Relaxed structures from a DFT study of an adlayer of N(CH3)2 on Sc/Si-terminated ScSi(010) (axes c < a < b)

They can include metastable forms and reference structures, such as a clean host or a free molecule. Learned potentials proposed many of the starting structures, and made any amorphous part.

A slab (C2H6NSc32Si32), relaxed in rev-vdW-DF2 with the first 32 atoms held:
73
Lattice="10.8048 0 0 -0.896 10.7675 0 0 0 25" pbc="T T F"
Sc 0.619 0.673 6
Sc 6.022 0.673 6
Sc 3.096 3.365 6
Sc 8.499 3.365 6
Sc 0.171 6.057 6
Sc 5.574 6.057 6
Sc 2.648 8.749 6
Sc 8.051 8.749 6
Si 3.321 0.673 6.562
Si 8.723 0.673 6.562
Si 0.395 3.365 6.562
Si 5.798 3.365 6.562
Si 2.873 6.057 6.562
Si 8.275 6.057 6.562
Si -0.053 8.749 6.562
Si 5.35 8.749 6.562
Si 4.559 2.019 8.182
Si 9.961 2.019 8.182
Si 1.634 4.711 8.182
Si 7.036 4.711 8.182
Si 4.111 7.403 8.182
Si 9.514 7.403 8.182
Si 1.186 10.095 8.182
Si 6.588 10.095 8.182
Sc 1.858 2.019 8.744
Sc 7.26 2.019 8.744
Sc 4.335 4.711 8.744
Sc 9.738 4.711 8.744
Sc 1.41 7.403 8.744
Sc 6.812 7.403 8.744
Sc 3.887 10.095 8.744
Sc 9.289 10.095 8.744
Sc 9.978 2.003 10.922
Sc 1.634 4.711 10.941
Sc 7.036 4.711 10.944
Sc 4.094 7.418 10.922
Sc 1.186 10.095 10.938
Sc 6.588 10.094 10.942
Sc 4.572 2.033 10.959
Sc 9.501 7.389 10.959
Si 1.879 2.021 11.507
Si 7.26 2.012 11.488
Si 4.329 4.709 11.489
Si 9.744 4.712 11.489
Si 1.388 7.401 11.507
Si 6.813 7.409 11.489
Si 3.887 10.116 11.507
Si 9.289 10.073 11.507
Si 8.561 3.308 13.032
Si 5.512 6.113 13.033
Si 0.635 0.658 13.164
Si 6.033 0.724 13.186
Si 3.146 3.38 13.186
Si 0.121 6.042 13.186
Si 8.04 8.697 13.186
Si 2.633 8.763 13.164
Sc 8.74 0.648 13.567
Sc 3.334 0.688 13.597
Sc 0.421 3.35 13.567
Sc 2.847 6.072 13.567
Sc -0.066 8.733 13.597
Sc 5.333 8.773 13.567
Sc 5.949 3.529 13.787
Sc 8.123 5.891 13.789
N 7.036 4.709 15.475
H 8.584 3.279 15.792
H 5.486 6.135 15.793
C 7.893 3.911 16.37
C 6.17 5.496 16.371
H 7.295 3.248 17.032
H 8.497 4.555 17.045
H 5.558 4.843 17.03
H 6.762 6.148 17.048

A slab (C2H6NSc32Si32), relaxed in rev-vdW-DF2 with the first 32 atoms held:
73
Lattice="10.8048 0 0 -0.896 10.7675 0 0 0 25" pbc="T T F"
Sc 0.619 0.673 6
Sc 6.022 0.673 6
Sc 3.096 3.365 6
Sc 8.499 3.365 6
Sc 0.171 6.057 6
Sc 5.574 6.057 6
Sc 2.648 8.749 6
Sc 8.051 8.749 6
Si 3.321 0.673 6.562
Si 8.723 0.673 6.562
Si 0.395 3.365 6.562
Si 5.798 3.365 6.562
Si 2.873 6.057 6.562
Si 8.275 6.057 6.562
Si -0.053 8.749 6.562
Si 5.35 8.749 6.562
Si 4.559 2.019 8.182
Si 9.961 2.019 8.182
Si 1.634 4.711 8.182
Si 7.036 4.711 8.182
Si 4.111 7.403 8.182
Si 9.514 7.403 8.182
Si 1.186 10.095 8.182
Si 6.588 10.095 8.182
Sc 1.858 2.019 8.744
Sc 7.26 2.019 8.744
Sc 4.335 4.711 8.744
Sc 9.738 4.711 8.744
Sc 1.41 7.403 8.744
Sc 6.812 7.403 8.744
Sc 3.887 10.095 8.744
Sc 9.289 10.095 8.744
Sc 4.542 2.034 10.922
Sc 1.634 4.711 10.938
Sc 7.036 4.711 10.942
Sc 9.53 7.387 10.922
Sc 1.185 10.095 10.942
Sc 6.588 10.094 10.944
Sc 9.948 2.005 10.959
Sc 4.123 7.416 10.959
Si 1.836 2.017 11.507
Si 7.261 2.025 11.488
Si 4.335 4.732 11.506
Si 9.737 4.689 11.506
Si 1.431 7.405 11.506
Si 6.811 7.396 11.488
Si 3.88 10.093 11.488
Si 9.295 10.096 11.488
Si 5.959 0.729 13.032
Si 8.112 8.692 13.032
Si 0.568 0.658 13.186
Si 8.488 3.313 13.186
Si 3.08 3.379 13.163
Si 0.187 6.042 13.164
Si 5.584 6.108 13.186
Si 2.698 8.764 13.186
Sc 3.294 0.688 13.566
Sc 0.381 3.35 13.597
Sc 5.78 3.389 13.567
Sc 8.292 6.032 13.567
Sc 2.886 6.072 13.597
Sc -0.027 8.733 13.566
Sc 8.569 0.508 13.789
Sc 5.501 8.913 13.788
N 6.585 10.093 15.475
H 5.921 0.739 15.793
H 8.144 8.677 15.793
C 6.614 0.111 16.371
C 7.45 9.305 16.371
H 7.205 0.774 17.038
H 6.858 8.642 17.037
H 8.051 9.958 17.041
H 5.117 10.225 17.039

A slab (C2H6NSc32Si32), relaxed in rev-vdW-DF2 with the first 32 atoms held:
73
Lattice="10.8048 0 0 -0.896 10.7675 0 0 0 25" pbc="T T F"
Sc 0.619 0.673 6
Sc 6.022 0.673 6
Sc 3.096 3.365 6
Sc 8.499 3.365 6
Sc 0.171 6.057 6
Sc 5.574 6.057 6
Sc 2.648 8.749 6
Sc 8.051 8.749 6
Si 3.321 0.673 6.562
Si 8.723 0.673 6.562
Si 0.395 3.365 6.562
Si 5.798 3.365 6.562
Si 2.873 6.057 6.562
Si 8.275 6.057 6.562
Si -0.053 8.749 6.562
Si 5.35 8.749 6.562
Si 4.559 2.019 8.182
Si 9.961 2.019 8.182
Si 1.634 4.711 8.182
Si 7.036 4.711 8.182
Si 4.111 7.403 8.182
Si 9.514 7.403 8.182
Si 1.186 10.095 8.182
Si 6.588 10.095 8.182
Sc 1.858 2.019 8.744
Sc 7.26 2.019 8.744
Sc 4.335 4.711 8.744
Sc 9.738 4.711 8.744
Sc 1.41 7.403 8.744
Sc 6.812 7.403 8.744
Sc 3.887 10.095 8.744
Sc 9.289 10.095 8.744
Sc 4.559 2.019 10.94
Sc 9.964 2.019 10.933
Sc 1.634 4.708 10.933
Sc 7.035 4.71 10.945
Sc 4.111 7.406 10.933
Sc 9.515 7.404 10.945
Sc 1.186 10.095 10.94
Sc 6.585 10.095 10.933
Si 1.86 2.017 11.497
Si 7.263 2.022 11.494
Si 4.338 4.714 11.493
Si 9.736 4.712 11.514
Si 1.407 7.4 11.494
Si 6.813 7.402 11.514
Si 3.885 10.097 11.497
Si 9.287 10.092 11.493
Si 8.506 3.351 13.137
Si 0.186 6.051 13.137
Si 5.558 6.063 13.137
Si 8.044 8.764 13.136
Si 0.619 0.665 13.159
Si 6.021 0.682 13.159
Si 3.105 3.366 13.159
Si 2.64 8.748 13.159
Sc 3.32 0.673 13.579
Sc 8.723 0.673 13.571
Sc 0.405 3.356 13.575
Sc 5.812 3.381 13.595
Sc 2.872 6.057 13.571
Sc -0.067 8.733 13.595
Sc 5.34 8.758 13.575
Sc 8.274 6.058 13.785
N 8.269 6.064 15.832
H 9.792 4.626 16.033
H 6.744 7.503 16.023
C 9.133 5.252 16.659
C 7.402 6.88 16.654
H 8.558 4.568 17.322
H 9.785 5.868 17.317
H 6.748 6.266 17.311
H 7.974 7.566 17.315

A slab (C2H6NSc32Si32), relaxed in rev-vdW-DF2 with the first 32 atoms held:
73
Lattice="10.8048 0 0 -0.896 10.7675 0 0 0 25" pbc="T T F"
Sc 0.619 0.673 6
Sc 6.022 0.673 6
Sc 3.096 3.365 6
Sc 8.499 3.365 6
Sc 0.171 6.057 6
Sc 5.574 6.057 6
Sc 2.648 8.749 6
Sc 8.051 8.749 6
Si 3.321 0.673 6.562
Si 8.723 0.673 6.562
Si 0.395 3.365 6.562
Si 5.798 3.365 6.562
Si 2.873 6.057 6.562
Si 8.275 6.057 6.562
Si -0.053 8.749 6.562
Si 5.35 8.749 6.562
Si 4.559 2.019 8.182
Si 9.961 2.019 8.182
Si 1.634 4.711 8.182
Si 7.036 4.711 8.182
Si 4.111 7.403 8.182
Si 9.514 7.403 8.182
Si 1.186 10.095 8.182
Si 6.588 10.095 8.182
Sc 1.858 2.019 8.744
Sc 7.26 2.019 8.744
Sc 4.335 4.711 8.744
Sc 9.738 4.711 8.744
Sc 1.41 7.403 8.744
Sc 6.812 7.403 8.744
Sc 3.887 10.095 8.744
Sc 9.289 10.095 8.744
Sc 4.564 2.022 10.945
Sc 9.971 2.018 10.929
Sc 1.635 4.711 10.937
Sc 7.036 4.71 10.947
Sc 4.11 7.408 10.931
Sc 9.512 7.404 10.946
Sc 1.188 10.099 10.938
Sc 6.59 10.093 10.935
Si 1.868 2.023 11.502
Si 7.268 2.018 11.49
Si 4.337 4.712 11.491
Si 9.735 4.714 11.508
Si 1.404 7.403 11.496
Si 6.817 7.405 11.51
Si 3.891 10.103 11.497
Si 9.289 10.09 11.498
Si 8.524 3.336 13.099
Si 5.544 6.079 13.1
Si 0.626 0.67 13.159
Si 6.027 0.688 13.159
Si 3.118 3.372 13.169
Si 0.163 6.057 13.153
Si 8.051 8.747 13.164
Si 2.646 8.756 13.159
Sc 3.328 0.679 13.582
Sc 8.73 0.677 13.572
Sc 0.406 3.358 13.577
Sc 5.845 3.401 13.65
Sc 2.864 6.066 13.566
Sc -0.053 8.749 13.582
Sc 5.343 8.759 13.576
Sc 8.219 6.001 13.777
H 5.721 4.761 15.629
N 7.774 5.2 15.66
H 6.824 3.282 15.79
C 6.674 4.383 16.065
H 9.8 5.524 16.169
H 9.261 3.827 16.362
C 8.943 4.896 16.465
H 6.519 4.35 17.164
H 8.756 5.072 17.545

A slab (C2H6NSc32Si32), relaxed in rev-vdW-DF2 with the first 32 atoms held:
73
Lattice="10.8048 0 0 -0.896 10.7675 0 0 0 25" pbc="T T F"
Sc 0.619 0.673 6
Sc 6.022 0.673 6
Sc 3.096 3.365 6
Sc 8.499 3.365 6
Sc 0.171 6.057 6
Sc 5.574 6.057 6
Sc 2.648 8.749 6
Sc 8.051 8.749 6
Si 3.321 0.673 6.562
Si 8.723 0.673 6.562
Si 0.395 3.365 6.562
Si 5.798 3.365 6.562
Si 2.873 6.057 6.562
Si 8.275 6.057 6.562
Si -0.053 8.749 6.562
Si 5.35 8.749 6.562
Si 4.559 2.019 8.182
Si 9.961 2.019 8.182
Si 1.634 4.711 8.182
Si 7.036 4.711 8.182
Si 4.111 7.403 8.182
Si 9.514 7.403 8.182
Si 1.186 10.095 8.182
Si 6.588 10.095 8.182
Sc 1.858 2.019 8.744
Sc 7.26 2.019 8.744
Sc 4.335 4.711 8.744
Sc 9.738 4.711 8.744
Sc 1.41 7.403 8.744
Sc 6.812 7.403 8.744
Sc 3.887 10.095 8.744
Sc 9.289 10.095 8.744
Sc 4.56 2.016 10.933
Sc 9.96 2.017 10.945
Sc 1.636 4.712 10.945
Sc 7.037 4.713 10.934
Sc 4.111 7.403 10.94
Sc 9.511 7.402 10.933
Sc 1.189 10.094 10.933
Sc 6.588 10.094 10.94
Si 1.857 2.02 11.514
Si 7.264 2.022 11.494
Si 4.333 4.707 11.493
Si 9.739 4.709 11.514
Si 1.407 7.4 11.494
Si 6.81 7.405 11.497
Si 3.89 10.092 11.497
Si 9.293 10.097 11.493
Si 0.627 0.658 13.136
Si 3.113 3.359 13.135
Si 8.485 3.37 13.138
Si 0.165 6.071 13.137
Si 6.031 0.673 13.159
Si 5.566 6.056 13.159
Si 2.649 8.74 13.159
Si 8.051 8.757 13.159
Sc 3.331 0.664 13.575
Sc 8.738 0.688 13.595
Sc 5.798 3.365 13.571
Sc 2.859 6.04 13.595
Sc 8.265 6.066 13.575
Sc -0.052 8.748 13.571
Sc 5.35 8.748 13.579
Sc 0.398 3.364 13.785
N 0.42 3.359 15.832
H 1.961 1.937 16.012
H 9.687 4.782 16.044
C 1.3 2.552 16.648
C 10.359 4.165 16.665
H 0.738 1.859 17.312
H 1.951 3.172 17.302
H 9.719 3.543 17.33
H 0.128 4.856 17.321

A slab (C4H12N2Sc32Si32), relaxed in rev-vdW-DF2 with the first 32 atoms held:
82
Lattice="10.8048 0 0 -0.896 10.7675 0 0 0 25" pbc="T T F"
Sc 0.619 0.673 6
Sc 6.022 0.673 6
Sc 3.096 3.365 6
Sc 8.499 3.365 6
Sc 0.171 6.057 6
Sc 5.574 6.057 6
Sc 2.648 8.749 6
Sc 8.051 8.749 6
Si 3.321 0.673 6.562
Si 8.723 0.673 6.562
Si 0.395 3.365 6.562
Si 5.798 3.365 6.562
Si 2.873 6.057 6.562
Si 8.275 6.057 6.562
Si -0.053 8.749 6.562
Si 5.35 8.749 6.562
Si 4.559 2.019 8.182
Si 9.961 2.019 8.182
Si 1.634 4.711 8.182
Si 7.036 4.711 8.182
Si 4.111 7.403 8.182
Si 9.514 7.403 8.182
Si 1.186 10.095 8.182
Si 6.588 10.095 8.182
Sc 1.858 2.019 8.744
Sc 7.26 2.019 8.744
Sc 4.335 4.711 8.744
Sc 9.738 4.711 8.744
Sc 1.41 7.403 8.744
Sc 6.812 7.403 8.744
Sc 3.887 10.095 8.744
Sc 9.289 10.095 8.744
Sc 4.559 2.019 10.941
Sc 9.962 2.019 10.942
Sc 7.036 4.711 10.905
Sc 4.111 7.402 10.942
Sc 9.514 7.403 10.941
Sc 1.186 10.095 10.905
Sc 1.634 4.711 10.973
Sc 6.588 10.095 10.973
Si 1.865 2.042 11.501
Si 7.253 1.995 11.501
Si 4.312 4.702 11.501
Si 9.76 4.72 11.501
Si 1.403 7.379 11.501
Si 6.819 7.426 11.501
Si 3.91 10.104 11.501
Si 9.267 10.085 11.501
Si 0.667 0.629 13.035
Si 8.451 3.409 13.035
Si 5.622 6.013 13.035
Si 2.601 8.793 13.035
Si 6.061 0.637 13.214
Si 3.058 3.4 13.214
Si 0.21 6.021 13.214
Si 8.012 8.784 13.214
Sc 3.33 0.683 13.56
Sc 5.788 3.354 13.56
Sc 8.284 6.067 13.56
Sc -0.062 8.738 13.56
Sc 8.866 0.827 13.808
Sc 0.253 3.211 13.807
Sc 3.014 6.21 13.806
Sc 5.207 8.594 13.809
N 9.963 2.019 15.484
N 4.11 7.401 15.484
H 0.715 0.601 15.798
H 8.407 3.439 15.799
H 5.665 5.979 15.798
H 2.551 8.816 15.799
C 0.025 1.232 16.378
C 9.1 2.811 16.379
C 4.97 6.605 16.378
C 3.24 8.184 16.379
H 10.239 0.571 17.048
H 0.631 1.883 17.044
H 9.694 3.476 17.042
H 4.373 5.938 17.037
H 2.632 7.529 17.04
H 8.498 2.163 17.051
H 5.57 7.25 17.056
H 3.827 8.843 17.053

A slab (C4H12N2Sc32Si32), relaxed in rev-vdW-DF2 with the first 32 atoms held:
82
Lattice="10.8048 0 0 -0.896 10.7675 0 0 0 25" pbc="T T F"
Sc 0.619 0.673 6
Sc 6.022 0.673 6
Sc 3.096 3.365 6
Sc 8.499 3.365 6
Sc 0.171 6.057 6
Sc 5.574 6.057 6
Sc 2.648 8.749 6
Sc 8.051 8.749 6
Si 3.321 0.673 6.562
Si 8.723 0.673 6.562
Si 0.395 3.365 6.562
Si 5.798 3.365 6.562
Si 2.873 6.057 6.562
Si 8.275 6.057 6.562
Si -0.053 8.749 6.562
Si 5.35 8.749 6.562
Si 4.559 2.019 8.182
Si 9.961 2.019 8.182
Si 1.634 4.711 8.182
Si 7.036 4.711 8.182
Si 4.111 7.403 8.182
Si 9.514 7.403 8.182
Si 1.186 10.095 8.182
Si 6.588 10.095 8.182
Sc 1.858 2.019 8.744
Sc 7.26 2.019 8.744
Sc 4.335 4.711 8.744
Sc 9.738 4.711 8.744
Sc 1.41 7.403 8.744
Sc 6.812 7.403 8.744
Sc 3.887 10.095 8.744
Sc 9.289 10.095 8.744
Sc 4.555 2.047 10.94
Sc 9.966 1.991 10.941
Sc 1.634 4.711 10.943
Sc 7.036 4.711 10.945
Sc 4.106 7.431 10.94
Sc 9.518 7.374 10.94
Sc 1.186 10.095 10.943
Sc 6.588 10.095 10.945
Si 1.858 2.019 11.517
Si 7.26 2.019 11.467
Si 4.332 4.729 11.503
Si 9.74 4.692 11.503
Si 1.41 7.403 11.517
Si 6.812 7.403 11.467
Si 3.885 10.113 11.503
Si 9.292 10.076 11.503
Si 5.97 0.783 13.055
Si 8.55 3.254 13.055
Si 5.522 6.167 13.055
Si 8.102 8.638 13.055
Si 0.585 0.644 13.191
Si 3.131 3.393 13.191
Si 0.136 6.028 13.191
Si 2.683 8.777 13.191
Sc 3.308 0.699 13.589
Sc 0.409 3.339 13.589
Sc 2.859 6.083 13.589
Sc -0.04 8.722 13.589
Sc 8.591 0.478 13.786
Sc 5.932 3.558 13.785
Sc 8.141 5.863 13.785
Sc 5.481 8.944 13.786
N 7.036 4.711 15.481
N 6.588 10.094 15.481
H 5.996 0.818 15.804
H 8.577 3.276 15.805
H 5.494 6.147 15.803
H 8.075 8.601 15.804
C 6.646 0.141 16.379
C 7.901 3.926 16.379
C 6.17 5.497 16.379
C 7.426 9.278 16.379
H 8.521 4.581 17.029
H 5.55 4.842 17.028
H 8.073 9.91 17.024
H 5.103 10.277 17.025
H 7.263 0.756 17.068
H 7.308 3.286 17.065
H 6.763 6.138 17.064
H 6.809 8.664 17.068

A slab (C4H12N2Sc32Si32), relaxed in rev-vdW-DF2 with the first 32 atoms held:
82
Lattice="10.8048 0 0 -0.896 10.7675 0 0 0 25" pbc="T T F"
Sc 0.619 0.673 6
Sc 6.022 0.673 6
Sc 3.096 3.365 6
Sc 8.499 3.365 6
Sc 0.171 6.057 6
Sc 5.574 6.057 6
Sc 2.648 8.749 6
Sc 8.051 8.749 6
Si 3.321 0.673 6.562
Si 8.723 0.673 6.562
Si 0.395 3.365 6.562
Si 5.798 3.365 6.562
Si 2.873 6.057 6.562
Si 8.275 6.057 6.562
Si -0.053 8.749 6.562
Si 5.35 8.749 6.562
Si 4.559 2.019 8.182
Si 9.961 2.019 8.182
Si 1.634 4.711 8.182
Si 7.036 4.711 8.182
Si 4.111 7.403 8.182
Si 9.514 7.403 8.182
Si 1.186 10.095 8.182
Si 6.588 10.095 8.182
Sc 1.858 2.019 8.744
Sc 7.26 2.019 8.744
Sc 4.335 4.711 8.744
Sc 9.738 4.711 8.744
Sc 1.41 7.403 8.744
Sc 6.812 7.403 8.744
Sc 3.887 10.095 8.744
Sc 9.289 10.095 8.744
Sc 4.559 2.019 10.943
Sc 9.961 2.019 10.945
Sc 1.638 4.683 10.94
Sc 7.032 4.739 10.94
Sc 4.111 7.403 10.943
Sc 9.514 7.403 10.945
Sc 1.19 10.066 10.94
Sc 6.584 10.123 10.94
Si 1.86 2 11.503
Si 7.258 2.038 11.503
Si 4.335 4.711 11.517
Si 9.737 4.711 11.467
Si 1.412 7.384 11.503
Si 6.81 7.421 11.503
Si 3.887 10.095 11.517
Si 9.29 10.095 11.466
Si 0.671 0.562 13.055
Si 8.447 3.476 13.055
Si 0.223 5.946 13.055
Si 8 8.859 13.055
Si 6.057 0.702 13.191
Si 3.062 3.336 13.191
Si 5.608 6.085 13.191
Si 2.614 8.72 13.191
Sc 3.334 0.647 13.589
Sc 5.784 3.391 13.589
Sc 2.885 6.03 13.589
Sc 5.337 8.775 13.589
Sc 8.856 0.867 13.785
Sc 0.262 3.171 13.785
Sc 8.407 6.252 13.786
Sc -0.185 8.553 13.786
N 9.962 2.019 15.48
N 9.513 7.403 15.48
H 0.681 0.564 15.804
H 8.438 3.473 15.804
H 0.201 5.916 15.804
H 8.021 8.89 15.804
C 0.014 1.224 16.379
C 9.105 2.814 16.379
C -0.451 6.59 16.379
C 8.673 8.215 16.378
H 0.643 1.872 17.026
H 8.476 2.166 17.027
H 0.193 7.224 17.025
H 8.028 7.582 17.024
H 10.218 0.592 17.066
H 9.706 3.446 17.066
H 9.739 5.973 17.067
H 9.287 8.832 17.068

A slab (C4H12N2Sc32Si32), relaxed in rev-vdW-DF2 with the first 32 atoms held:
82
Lattice="10.8048 0 0 -0.896 10.7675 0 0 0 25" pbc="T T F"
Sc 0.619 0.673 6
Sc 6.022 0.673 6
Sc 3.096 3.365 6
Sc 8.499 3.365 6
Sc 0.171 6.057 6
Sc 5.574 6.057 6
Sc 2.648 8.749 6
Sc 8.051 8.749 6
Si 3.321 0.673 6.562
Si 8.723 0.673 6.562
Si 0.395 3.365 6.562
Si 5.798 3.365 6.562
Si 2.873 6.057 6.562
Si 8.275 6.057 6.562
Si -0.053 8.749 6.562
Si 5.35 8.749 6.562
Si 4.559 2.019 8.182
Si 9.961 2.019 8.182
Si 1.634 4.711 8.182
Si 7.036 4.711 8.182
Si 4.111 7.403 8.182
Si 9.514 7.403 8.182
Si 1.186 10.095 8.182
Si 6.588 10.095 8.182
Sc 1.858 2.019 8.744
Sc 7.26 2.019 8.744
Sc 4.335 4.711 8.744
Sc 9.738 4.711 8.744
Sc 1.41 7.403 8.744
Sc 6.812 7.403 8.744
Sc 3.887 10.095 8.744
Sc 9.289 10.095 8.744
Sc 4.559 2.019 10.943
Sc 9.962 2.019 10.943
Sc 1.663 4.709 10.94
Sc 7.065 4.709 10.941
Sc 4.111 7.403 10.945
Sc 9.514 7.403 10.945
Sc 1.158 10.097 10.94
Sc 6.56 10.097 10.941
Si 1.858 2.019 11.517
Si 7.261 2.019 11.517
Si 4.354 4.71 11.503
Si 9.757 4.71 11.503
Si 1.41 7.403 11.466
Si 6.813 7.403 11.467
Si 3.869 10.096 11.503
Si 9.271 10.096 11.503
Si 0.286 6.014 13.055
Si 5.689 6.015 13.055
Si 2.534 8.791 13.055
Si 7.937 8.791 13.055
Si 0.594 0.636 13.191
Si 5.996 0.636 13.191
Si 3.123 3.402 13.191
Si 8.525 3.402 13.191
Sc 3.294 0.684 13.589
Sc 8.696 0.684 13.589
Sc 0.423 3.354 13.589
Sc 5.825 3.354 13.589
Sc 3.056 6.205 13.786
Sc 8.458 6.206 13.786
Sc -0.235 8.6 13.785
Sc 5.167 8.601 13.786
N 4.111 7.404 15.481
N 9.516 7.403 15.481
H 0.3 6.019 15.804
H 5.702 6.023 15.805
H 2.522 8.788 15.804
H 7.93 8.789 15.804
C -0.419 6.622 16.379
C 4.982 6.625 16.38
C 3.24 8.183 16.379
C 8.647 8.184 16.379
H 4.396 5.938 17.027
H 9.798 5.935 17.025
H 3.825 8.868 17.028
H 9.235 8.87 17.027
H 0.153 7.278 17.068
H 5.554 7.282 17.067
H 2.665 7.526 17.064
H 8.072 7.529 17.067

A slab (C6H18N3Sc32Si32), relaxed in rev-vdW-DF2 with the first 32 atoms held:
91
Lattice="10.8048 0 0 -0.896 10.7675 0 0 0 25" pbc="T T F"
Sc 0.619 0.673 6
Sc 6.022 0.673 6
Sc 3.096 3.365 6
Sc 8.499 3.365 6
Sc 0.171 6.057 6
Sc 5.574 6.057 6
Sc 2.648 8.749 6
Sc 8.051 8.749 6
Si 3.321 0.673 6.562
Si 8.723 0.673 6.562
Si 0.395 3.365 6.562
Si 5.798 3.365 6.562
Si 2.873 6.057 6.562
Si 8.275 6.057 6.562
Si -0.053 8.749 6.562
Si 5.35 8.749 6.562
Si 4.559 2.019 8.182
Si 9.961 2.019 8.182
Si 1.634 4.711 8.182
Si 7.036 4.711 8.182
Si 4.111 7.403 8.182
Si 9.514 7.403 8.182
Si 1.186 10.095 8.182
Si 6.588 10.095 8.182
Sc 1.858 2.019 8.744
Sc 7.26 2.019 8.744
Sc 4.335 4.711 8.744
Sc 9.738 4.711 8.744
Sc 1.41 7.403 8.744
Sc 6.812 7.403 8.744
Sc 3.887 10.095 8.744
Sc 9.289 10.095 8.744
Sc 4.559 2.019 10.945
Sc 9.962 2.019 10.946
Sc 7.047 4.723 10.924
Sc 4.111 7.403 10.946
Sc 9.514 7.403 10.943
Sc 1.175 10.083 10.923
Sc 1.649 4.697 10.953
Sc 6.573 10.109 10.953
Si 1.862 2.023 11.515
Si 7.257 2.016 11.515
Si 4.332 4.707 11.515
Si 9.757 4.717 11.483
Si 1.406 7.383 11.483
Si 6.816 7.423 11.483
Si 3.891 10.099 11.515
Si 9.27 10.089 11.483
Si 0.658 0.577 13.057
Si 8.46 3.462 13.057
Si 0.274 5.963 13.076
Si 5.674 6.027 13.057
Si 2.549 8.78 13.056
Si 7.948 8.844 13.076
Si 6.046 0.651 13.218
Si 3.072 3.388 13.218
Sc 3.321 0.674 13.582
Sc 5.797 3.365 13.582
Sc 8.849 0.857 13.804
Sc 0.27 3.181 13.804
Sc 3.046 6.197 13.804
Sc 8.439 6.235 13.784
Sc -0.216 8.572 13.783
Sc 5.176 8.609 13.804
N 9.962 2.017 15.491
N 4.111 7.404 15.49
N 9.515 7.406 15.486
H 0.673 0.554 15.812
H 8.447 3.481 15.813
H 0.267 5.986 15.815
H 5.699 6.02 15.813
H 2.522 8.789 15.811
H 7.959 8.827 15.814
C 0.01 1.216 16.388
C 9.11 2.818 16.389
C -0.428 6.618 16.387
C 4.98 6.623 16.388
C 3.24 8.186 16.388
C 8.651 8.191 16.387
H 0.643 1.858 17.037
H 8.477 2.175 17.038
H 4.393 5.935 17.035
H 3.827 8.872 17.035
H 10.21 0.587 17.075
H 9.715 3.447 17.076
H 9.78 5.959 17.053
H 0.17 7.271 17.057
H 5.553 7.278 17.077
H 2.666 7.53 17.076
H 8.049 7.537 17.052
H 9.246 8.847 17.058

A slab (C6H18N3Sc32Si32), relaxed in rev-vdW-DF2 with the first 32 atoms held:
91
Lattice="10.8048 0 0 -0.896 10.7675 0 0 0 25" pbc="T T F"
Sc 0.619 0.673 6
Sc 6.022 0.673 6
Sc 3.096 3.365 6
Sc 8.499 3.365 6
Sc 0.171 6.057 6
Sc 5.574 6.057 6
Sc 2.648 8.749 6
Sc 8.051 8.749 6
Si 3.321 0.673 6.562
Si 8.723 0.673 6.562
Si 0.395 3.365 6.562
Si 5.798 3.365 6.562
Si 2.873 6.057 6.562
Si 8.275 6.057 6.562
Si -0.053 8.749 6.562
Si 5.35 8.749 6.562
Si 4.559 2.019 8.182
Si 9.961 2.019 8.182
Si 1.634 4.711 8.182
Si 7.036 4.711 8.182
Si 4.111 7.403 8.182
Si 9.514 7.403 8.182
Si 1.186 10.095 8.182
Si 6.588 10.095 8.182
Sc 1.858 2.019 8.744
Sc 7.26 2.019 8.744
Sc 4.335 4.711 8.744
Sc 9.738 4.711 8.744
Sc 1.41 7.403 8.744
Sc 6.812 7.403 8.744
Sc 3.887 10.095 8.744
Sc 9.289 10.095 8.744
Sc 4.559 2.019 10.946
Sc 9.962 2.019 10.943
Sc 1.623 4.699 10.924
Sc 4.111 7.403 10.945
Sc 9.514 7.403 10.946
Sc 6.599 10.106 10.924
Sc 7.021 4.725 10.953
Sc 1.201 10.081 10.953
Si 1.854 1.999 11.483
Si 7.264 2.039 11.483
Si 4.339 4.715 11.515
Si 9.719 4.705 11.483
Si 1.414 7.407 11.515
Si 6.809 7.399 11.515
Si 3.884 10.091 11.515
Si 9.309 10.1 11.483
Si 0.722 0.579 13.076
Si 6.121 0.643 13.057
Si 2.997 3.396 13.057
Si 8.396 3.459 13.076
Si 0.21 5.96 13.057
Si 8.012 8.846 13.057
Si 5.598 6.035 13.218
Si 2.624 8.771 13.218
Sc 2.873 6.057 13.582
Sc 5.349 8.748 13.582
Sc 3.495 0.813 13.805
Sc 8.886 0.851 13.784
Sc 0.233 3.187 13.784
Sc 5.624 3.225 13.804
Sc 8.401 6.241 13.804
Sc -0.179 8.565 13.804
N 4.56 2.019 15.491
N 9.962 2.019 15.487
N 9.514 7.403 15.491
H 0.688 0.571 15.815
H 6.16 0.649 15.813
H 2.96 3.391 15.813
H 8.43 3.467 15.815
H 0.243 5.958 15.813
H 7.98 8.848 15.813
C 0.005 1.217 16.387
C 5.437 1.246 16.389
C 3.683 2.794 16.389
C 9.113 2.821 16.387
C -0.429 6.613 16.389
C 8.651 8.193 16.389
H 4.856 0.553 17.036
H 4.264 3.486 17.035
H 0.196 7.264 17.037
H 8.026 7.541 17.037
H 10.202 0.57 17.055
H 0.617 1.859 17.055
H 6.005 1.907 17.077
H 3.115 2.133 17.077
H 8.501 2.178 17.055
H 9.721 3.467 17.056
H 9.78 5.976 17.076
H 9.247 8.829 17.076
